Relaxed structures from a DFT study of As on Si's site next to interstitial O in SiO2 (P3221)

They can include metastable forms, forms that only their symmetry keeps from distorting, and reference structures, such as a clean host or a free molecule. Many lattices were held, and may come from another functional. Learned potentials proposed many of the starting structures, and made any amorphous part.

A supercell with the defect (1 As, 49 O and 23 Si atoms, charge +1), relaxed in r2SCAN:
73
Lattice="0 -8.5203 -5.416 0 8.5203 -5.416 9.8384 0 -5.416" pbc="T T T"
Si 8.707 1.981 -14.337
O 8.105 0.602 -13.799
O 6.256 -1.161 -13.218
O 8.738 3.103 -13.188
Si 9.715 -4.3 -12.659
Si 7.204 -0.023 -12.594
Si 9.692 4.288 -12.615
O 8.743 -3.154 -12.07
O 6.296 1.145 -11.973
O 8.75 5.428 -11.979
O 8.155 -0.656 -11.46
O 3.218 -0.617 -11.482
O 5.699 3.658 -11.503
Si 8.673 -2.068 -10.875
Si 3.741 -1.993 -10.836
Si 6.244 2.288 -10.837
Si 8.686 6.554 -10.82
O 7.714 -5.973 -10.159
O 5.22 -1.781 -10.228
O 7.717 2.501 -10.202
O 2.744 2.492 -10.12
O 7.653 -2.661 -9.76
O 2.762 -2.492 -9.658
O 5.232 1.795 -9.688
O 7.659 6.081 -9.669
O 0.285 1.776 -9.618
O 5.232 -6.503 -9.155
Si 6.215 -2.36 -9.097
Si 8.783 1.974 -9.106
Si 1.306 -2.251 -9.006
Si 3.791 1.965 -9.008
Si 6.21 6.28 -9
O 8.39 0.48 -8.587
O 0.811 -3.66 -8.394
O 5.597 -3.71 -8.447
O 3.326 0.553 -8.382
O 5.705 4.867 -8.376
O 6.429 -1.266 -7.925
O 8.831 3.024 -7.877
O 1.382 -1.132 -7.837
O 3.886 3.043 -7.789
O 3.58 -5.277 -7.69
Si 7.442 -0.124 -7.445
Si 4.703 -4.211 -7.18
Si 2.333 0.014 -7.22
O 6.553 1.268 -7.194
Si 4.727 4.287 -7.242
O 1.45 1.253 -6.672
O 3.868 -2.994 -6.561
O 3.781 5.402 -6.594
O 1.307 -7.396 -6.51
O 8.193 -0.577 -6.099
O 0.859 3.73 -6.064
O 0.782 -4.872 -6.028
O 3.183 -0.553 -5.968
O 5.675 0.995 -6.043
O 5.708 3.797 -5.96
Si 1.4 2.334 -5.476
Si 1.294 -6.25 -5.371
Si 3.742 -1.933 -5.357
As 6.092 2.397 -5.125
O 0.279 -1.799 -4.799
O 2.869 2.556 -4.796
O 5.192 -1.695 -4.704
O 0.297 6.791 -4.744
O 0.416 1.812 -4.317
O 2.751 -2.494 -4.211
Si 1.27 -2.266 -3.616
Si 3.597 2.127 -3.425
O 0.737 -3.657 -3
O 3.131 0.686 -2.927
O 1.308 -1.148 -2.441
Si 2.228 -0.009 -1.768

A supercell with the defect (1 As, 49 O and 23 Si atoms, charge +1), relaxed in HSE06:
73
Lattice="0 -8.5203 -5.416 0 8.5203 -5.416 9.8384 0 -5.416" pbc="T T T"
Si 8.708 1.99 -14.336
O 8.112 0.615 -13.79
O 6.272 -1.155 -13.225
O 8.747 3.111 -13.194
Si 9.721 -4.303 -12.66
Si 7.216 -0.023 -12.594
Si 9.699 4.289 -12.615
O 8.753 -3.164 -12.063
O 6.307 1.134 -11.962
O 8.758 5.422 -11.971
O 8.166 -0.666 -11.471
O 3.229 -0.626 -11.495
O 5.701 3.642 -11.51
Si 8.671 -2.075 -10.878
Si 3.735 -1.999 -10.836
Si 6.241 2.279 -10.834
Si 8.678 6.549 -10.82
O 5.204 -1.786 -10.213
O 7.703 2.498 -10.188
O 7.705 -5.97 -10.147
O 2.734 2.495 -10.111
O 7.639 -2.666 -9.778
O 2.742 -2.487 -9.671
O 5.22 1.792 -9.695
O 7.64 6.075 -9.686
O 0.276 1.781 -9.627
O 5.219 -6.493 -9.167
Si 6.213 -2.362 -9.1
Si 8.778 1.975 -9.104
Si 1.297 -2.245 -9.005
Si 3.786 1.97 -9.009
Si 6.205 6.286 -8.998
O 8.395 0.485 -8.581
O 0.812 -3.65 -8.388
O 5.607 -3.709 -8.441
O 3.322 0.564 -8.379
O 5.703 4.88 -8.366
O 6.444 -1.268 -7.938
O 8.838 3.028 -7.884
O 1.386 -1.126 -7.843
O 3.894 3.05 -7.797
O 3.584 -5.264 -7.696
Si 7.448 -0.128 -7.449
Si 4.713 -4.213 -7.179
Si 2.336 0.015 -7.221
O 6.548 1.249 -7.178
Si 4.729 4.289 -7.24
O 1.455 1.246 -6.663
O 3.892 -2.996 -6.553
O 3.783 5.393 -6.584
O 1.317 -7.41 -6.496
O 8.194 -0.588 -6.107
O 0.864 3.722 -6.073
O 0.788 -4.886 -6.041
O 3.188 -0.561 -5.981
O 5.703 1.001 -6.043
O 5.705 3.787 -5.965
Si 1.395 2.33 -5.477
Si 1.294 -6.256 -5.371
Si 3.74 -1.935 -5.358
As 6.091 2.4 -5.122
O 0.265 -1.801 -4.787
O 2.854 2.559 -4.787
O 5.175 -1.687 -4.684
O 0.276 6.792 -4.728
O 0.402 1.814 -4.328
O 2.737 -2.498 -4.23
Si 1.269 -2.262 -3.617
Si 3.591 2.138 -3.423
O 0.741 -3.645 -2.991
O 3.132 0.702 -2.918
O 1.325 -1.141 -2.452
Si 2.238 -0.009 -1.769

A supercell with the defect (1 As, 49 O and 23 Si atoms, charge +1), relaxed in PBEsol:
73
Lattice="0 -8.5203 -5.416 0 8.5203 -5.416 9.8384 0 -5.416" pbc="T T T"
Si 8.708 1.976 -14.334
O 8.094 0.583 -13.819
O 6.242 -1.182 -13.199
O 8.725 3.089 -13.165
Si 9.703 -4.298 -12.661
Si 7.194 -0.025 -12.593
Si 9.69 4.288 -12.615
O 8.727 -3.134 -12.093
O 6.274 1.152 -11.988
O 8.74 5.445 -12
O 3.212 -0.592 -11.457
O 5.698 3.679 -11.49
O 8.157 -0.632 -11.443
Si 8.68 -2.06 -10.877
Si 3.747 -1.984 -10.832
Si 6.245 2.294 -10.837
Si 8.695 6.562 -10.82
O 7.735 -5.951 -10.171
O 5.24 -1.764 -10.239
O 7.733 2.511 -10.218
O 2.756 2.507 -10.135
O 7.674 -2.672 -9.748
O 5.246 1.789 -9.672
O 7.684 6.066 -9.653
O 2.784 -2.504 -9.639
O 0.299 1.765 -9.606
O 5.246 -6.516 -9.128
Si 6.221 -2.37 -9.098
Si 8.782 1.968 -9.102
Si 1.312 -2.258 -9.005
Si 3.789 1.961 -9.007
Si 6.218 6.271 -9.003
O 8.381 0.462 -8.6
O 5.591 -3.736 -8.471
O 0.807 -3.682 -8.415
O 3.319 0.535 -8.397
O 5.7 4.844 -8.402
O 6.419 -1.292 -7.897
O 8.809 3.014 -7.859
O 1.365 -1.147 -7.817
O 3.868 3.033 -7.768
O 3.56 -5.289 -7.672
Si 7.431 -0.128 -7.438
Si 4.695 -4.212 -7.185
Si 2.324 0.014 -7.217
O 6.528 1.267 -7.206
Si 4.719 4.291 -7.246
O 1.431 1.264 -6.686
O 3.857 -2.976 -6.586
O 3.768 5.422 -6.612
O 1.287 -7.381 -6.531
O 8.191 -0.554 -6.078
O 5.661 1.006 -6.053
O 0.773 -4.848 -6.012
O 3.182 -0.53 -5.951
O 0.86 3.752 -6.045
O 5.716 3.835 -5.953
Si 1.403 2.34 -5.473
Si 1.293 -6.241 -5.374
Si 3.75 -1.926 -5.36
As 6.093 2.414 -5.118
O 0.301 -1.791 -4.816
O 2.889 2.563 -4.809
O 0.321 6.804 -4.761
O 5.217 -1.684 -4.725
O 0.433 1.805 -4.295
O 2.775 -2.506 -4.198
Si 1.279 -2.277 -3.618
Si 3.597 2.117 -3.422
O 0.74 -3.684 -3.02
O 3.13 0.661 -2.943
O 1.296 -1.167 -2.423
Si 2.218 -0.011 -1.766

A supercell with the defect (1 As, 49 O and 23 Si atoms, charge +1), relaxed in RPBE:
73
Lattice="0 -8.5203 -5.416 0 8.5203 -5.416 9.8384 0 -5.416" pbc="T T T"
Si 8.715 1.964 -14.338
O 8.095 0.564 -13.832
O 6.23 -1.19 -13.19
O 8.714 3.078 -13.162
Si 9.692 -4.296 -12.658
Si 7.19 -0.027 -12.594
Si 9.682 4.285 -12.617
O 8.709 -3.127 -12.096
O 6.263 1.157 -11.994
O 8.722 5.449 -12.015
O 5.697 3.696 -11.474
O 3.213 -0.57 -11.438
O 8.165 -0.614 -11.436
Si 8.689 -2.05 -10.872
Si 3.752 -1.973 -10.827
Si 6.246 2.299 -10.836
Si 8.698 6.563 -10.823
O 7.756 -5.952 -10.193
O 5.254 -1.749 -10.243
O 2.769 2.512 -10.153
O 7.744 2.518 -10.227
O 7.693 -2.662 -9.723
O 5.253 1.777 -9.665
O 2.799 -2.51 -9.624
O 0.318 1.744 -9.596
O 7.699 6.055 -9.643
O 5.263 -6.521 -9.118
Si 6.226 -2.363 -9.089
Si 8.785 1.964 -9.1
Si 1.314 -2.264 -9.006
Si 3.787 1.957 -9.01
Si 6.221 6.269 -9.008
O 8.385 0.447 -8.605
O 5.596 -3.739 -8.471
O 0.803 -3.694 -8.421
O 3.314 0.524 -8.399
O 5.694 4.832 -8.423
O 6.398 -1.287 -7.876
O 1.342 -1.15 -7.811
O 3.844 3.037 -7.768
O 8.79 3.01 -7.849
O 3.553 -5.296 -7.666
Si 7.428 -0.124 -7.433
Si 4.708 4.297 -7.255
Si 4.69 -4.209 -7.182
Si 2.308 0.014 -7.215
O 6.525 1.281 -7.217
O 1.408 1.27 -6.692
O 1.274 -7.373 -6.551
O 3.838 -2.968 -6.597
O 3.758 5.437 -6.621
O 8.194 -0.538 -6.066
O 5.636 1.002 -6.056
O 0.766 -4.836 -5.999
O 0.854 3.765 -6.031
O 5.72 3.851 -5.959
O 3.163 -0.522 -5.934
Si 1.402 2.344 -5.47
Si 1.295 -6.24 -5.378
Si 3.752 -1.922 -5.359
As 6.099 2.416 -5.126
O 0.325 -1.786 -4.827
O 2.9 2.567 -4.815
O 0.336 6.804 -4.779
O 5.233 -1.671 -4.744
O 0.446 1.797 -4.279
O 2.797 -2.523 -4.182
Si 1.29 -2.288 -3.616
Si 3.605 2.11 -3.423
O 0.743 -3.702 -3.028
O 3.142 0.642 -2.953
O 1.293 -1.18 -2.412
Si 2.219 -0.012 -1.766
